Relaxed point defects in GaAlSnInAu2 (P-4m2)

Each is one defect in a periodic cell, named by the atoms that it adds and removes. Nearby atoms may have rearranged, and its site needn't be the most stable one. Unless it was free, the lattice is the bulk crystal's, which may come from another functional.

One interstitial H atom (Al6Au12Ga6HIn6Sn6), relaxed in r2SCAN with the lattice free:
37
Lattice="4.5154 -0.0038 6.3577 4.522 -0.014 -6.3624 9.0107 13.4239 0.0057" pbc="T T T"
Au 9.036 6.67 -4.983
In 9.029 4.433 -3.173
Sn 6.784 6.685 -3.163
In 9.024 8.896 -3.152
Sn 11.3 11.098 -3.181
In 13.603 13.404 -3.165
Sn 6.776 2.218 -3.138
Au 11.294 8.87 -1.364
Au 11.409 13.255 -1.423
Au 15.835 13.394 -1.365
Au 6.768 4.462 -1.349
H 1.566 0.776 -0.2
Al 6.749 2.233 0.029
Ga 4.52 4.463 0.017
Ga 9 4.478 0.023
Al 6.776 6.695 0.029
Al 11.288 6.676 0.03
Ga 9.042 8.923 0.012
Ga 13.547 8.894 0.011
Al 11.309 11.071 0.019
Al 15.79 11.125 0.01
Ga 13.613 13.367 0.048
Al 2.241 2.445 0.166
Ga 17.851 13.395 0.194
Au 4.503 2.2 1.371
Au 9.035 6.699 1.391
Au 9.053 11.146 1.383
Au 13.551 11.114 1.386
Au 8.951 2.295 1.452
Sn 6.74 2.195 3.24
In 9.012 4.483 3.239
Sn 6.767 6.681 3.188
In 9.046 8.922 3.209
Sn 11.308 11.152 3.204
In 13.569 13.37 3.205
Au 6.739 4.477 5.007
Au 11.289 8.913 5.015
